Relaxed structures: R-3m SrCN2(01-12) on Fd-3m Si(110)

3 cells of SrCN2(01-12) on 3 of Si(110), with [20-2-1] along [1-1-2]; the film is strained by −1.8% and −2.8% in the plane and +3.0% along its normal. The learned potential PET-MAD placed the film on the substrate, for up to three pairs of terminations. DFT then relaxed up to 6 Å on each side of the interface, with the rest of the substrate held and the rest of the film rigid, and the same atoms of each slab alone.

The interface (18 C, 6 H, 36 N, 72 Si and 18 Sr atoms), relaxed in r2SCAN+rVV10:
150
Lattice="3.8403 5.431 0 -7.6806 5.431 0 0 0 56" pbc="T T F"
H 0.008 2.223 7.3
H -5.749 4.58 7.3
H -1.909 4.58 7.3
H 1.932 4.58 7.3
H -3.832 7.654 7.3
H 0.008 7.654 7.3
Si 0.008 1.355 8.517
Si -5.753 5.451 8.516
Si -1.913 5.451 8.516
Si 1.927 5.451 8.516
Si -3.832 6.786 8.517
Si 0.008 6.786 8.517
Si -3.835 2.723 10.416
Si 0.006 2.723 10.416
Si -5.754 4.077 10.415
Si -1.914 4.077 10.415
Si 1.927 4.077 10.415
Si -3.835 8.154 10.416
Si 0.004 1.359 12.329
Si -5.758 5.435 12.33
Si -1.918 5.435 12.33
Si 1.922 5.435 12.33
Si -3.836 6.79 12.329
Si 0.004 6.79 12.329
Si -3.84 2.716 14.243
Si 0 2.716 14.243
Si -5.76 4.073 14.243
Si -1.92 4.073 14.243
Si 1.92 4.073 14.243
Si -3.84 8.146 14.243
Si 0 1.358 16.163
Si -5.76 5.431 16.163
Si -1.92 5.431 16.163
Si 1.92 5.431 16.163
Si -3.84 6.789 16.163
Si 0 6.789 16.163
Si -3.84 2.716 18.084
Si 0 2.716 18.084
Si -5.76 4.073 18.084
Si -1.92 4.073 18.084
Si 1.92 4.073 18.084
Si -3.84 8.146 18.084
Si 0 1.358 20.004
Si -5.76 5.431 20.004
Si -1.92 5.431 20.004
Si 1.92 5.431 20.004
Si -3.84 6.789 20.004
Si 0 6.789 20.004
Si -3.84 2.716 21.924
Si 0 2.716 21.924
Si -5.76 4.073 21.924
Si -1.92 4.073 21.924
Si 1.92 4.073 21.924
Si -3.84 8.146 21.924
Si 0 1.358 23.844
Si -5.76 5.431 23.844
Si -1.92 5.431 23.844
Si 1.92 5.431 23.844
Si -3.84 6.789 23.844
Si 0 6.789 23.844
Si -3.846 2.74 25.736
Si 1.914 4.051 25.742
Si -0.016 2.71 25.786
Si -5.768 4.084 25.773
Si -1.925 4.09 25.793
Si -3.836 8.14 25.768
Si 1.878 5.394 27.644
Si 0.031 6.82 27.626
Si -0.033 1.302 27.694
Si -5.751 5.47 27.69
Si -1.9 5.486 27.723
Si -3.84 6.824 27.719
Si -1.959 9.385 29.452
Si 0.035 2.705 29.57
Si -1.929 3.999 29.57
Si 1.829 4.221 29.64
Si -0.059 8.046 29.591
Si -3.951 8.167 29.629
N -5.716 4.748 31.143
N -0.022 1.842 31.241
N -1.748 4.664 31.307
C 0.934 2.041 32.027
C -0.785 5.031 32.032
C -5.269 4.02 32.058
Sr -3.647 6.216 32.051
Sr -2.539 2.179 32.177
Sr -4.347 9.97 32.15
N 0.044 5.397 32.828
N -5.836 7.605 32.808
N -4.785 3.464 33.015
N -2.127 2.491 34.745
N -3.382 6.269 34.657
N 3.015 4.55 34.759
Sr 0.698 5.609 35.343
C -2.409 6.619 35.327
C -1.132 2.864 35.366
Sr -4.237 3.889 35.423
Sr -5.536 7.564 35.363
C -3.642 10.301 35.367
N -0.143 3.247 35.989
N -6.454 5.184 35.961
N -1.44 6.962 36.002
N -3.968 3.943 37.948
N 1.153 5.753 37.948
N -5.248 7.564 37.948
Sr 0.198 3.472 38.57
C -3.001 4.377 38.569
Sr -6.203 5.283 38.57
C 2.12 6.187 38.569
Sr -1.082 7.093 38.57
C -4.281 7.998 38.569
N -0.752 1.188 39.19
N -2.032 4.809 39.19
N -3.312 8.43 39.19
N 0.486 3.481 41.16
N -5.914 5.291 41.16
N -0.794 7.102 41.16
Sr -0.468 1.2 41.782
C 1.454 3.915 41.781
Sr -1.748 4.821 41.782
C -4.947 5.725 41.781
C 0.174 7.536 41.781
Sr -3.028 8.442 41.782
N -2.698 2.537 42.402
N 2.422 4.347 42.402
N -3.978 6.157 42.402
N -0.159 1.355 44.369
N -1.439 4.975 44.369
N -2.719 8.596 44.369
C 0.849 1.71 44.97
Sr -2.346 2.618 45.005
Sr 2.774 4.428 45.005
C -0.431 5.331 44.97
Sr -3.626 6.239 45.005
C -1.712 8.952 44.97
N -4.542 3.876 45.568
N 0.579 5.687 45.568
N -5.822 7.497 45.568
N -2.089 2.705 47.624
N 3.031 4.516 47.624
N -3.369 6.326 47.624
C -1.027 3.08 48.139
Sr -4.289 3.964 48.11
Sr 0.832 5.774 48.11
C -2.307 6.701 48.139
Sr -5.569 7.585 48.11
C -3.587 10.322 48.139
N 0.022 3.45 48.633
N -6.379 5.26 48.633
N -1.258 7.071 48.633

The strained slab of R-3m SrCN2(01-12) alone (18 C, 36 N and 18 Sr atoms), relaxed in r2SCAN+rVV10:
72
Lattice="3.8403 5.431 0 -7.6806 5.431 0 0 0 30.24" pbc="T T F"
N -0.376 1.226 6.679
N -1.657 4.847 6.68
N -2.937 8.467 6.681
C 0.672 1.597 7.179
Sr -2.465 2.524 7.197
Sr 2.655 4.334 7.197
C -0.607 5.218 7.18
Sr -3.746 6.145 7.197
C -1.888 8.838 7.18
N -4.661 3.784 7.685
N 0.459 5.595 7.685
N -5.942 7.405 7.685
N -2.234 2.607 9.736
N 2.886 4.417 9.737
N -3.514 6.227 9.737
C -1.222 2.966 10.335
Sr -4.43 3.869 10.3
Sr 0.69 5.679 10.3
C -2.503 6.587 10.335
Sr -5.711 7.489 10.3
C -3.783 10.207 10.335
N -0.211 3.325 10.932
N -6.611 5.136 10.932
N -1.491 6.946 10.932
N -4.061 3.952 12.89
N 1.059 5.762 12.89
N -5.341 7.573 12.89
Sr 0.105 3.482 13.512
C -3.094 4.386 13.511
Sr -6.296 5.292 13.512
C 2.027 6.196 13.511
Sr -1.175 7.102 13.512
C -4.374 8.007 13.511
N -0.845 1.198 14.133
N -2.125 4.818 14.133
N -3.405 8.439 14.133
N 0.393 3.49 16.102
N -6.008 5.301 16.102
N -0.887 7.111 16.102
Sr -0.562 1.21 16.724
C 1.36 3.924 16.723
Sr -1.842 4.83 16.724
C -5.04 5.735 16.723
C 0.08 7.545 16.723
Sr -3.122 8.451 16.724
N -2.791 2.546 17.344
N 2.329 4.356 17.344
N -4.071 6.167 17.344
N -0.252 1.364 19.311
N -1.532 4.985 19.311
N -2.812 8.605 19.311
C 0.755 1.72 19.913
Sr -2.439 2.627 19.947
Sr 2.681 4.438 19.947
C -0.525 5.34 19.913
Sr -3.719 6.248 19.947
C -1.805 8.961 19.913
N -4.635 3.886 20.51
N 0.485 5.696 20.51
N -5.915 7.506 20.51
N -2.183 2.715 22.567
N 2.938 4.525 22.567
N -3.463 6.335 22.567
C -1.12 3.09 23.082
Sr -4.382 3.973 23.052
Sr 0.738 5.784 23.052
C -2.4 6.71 23.082
Sr -5.662 7.594 23.052
C -3.681 10.331 23.082
N -0.071 3.459 23.575
N -6.472 5.27 23.575
N -1.352 7.08 23.575
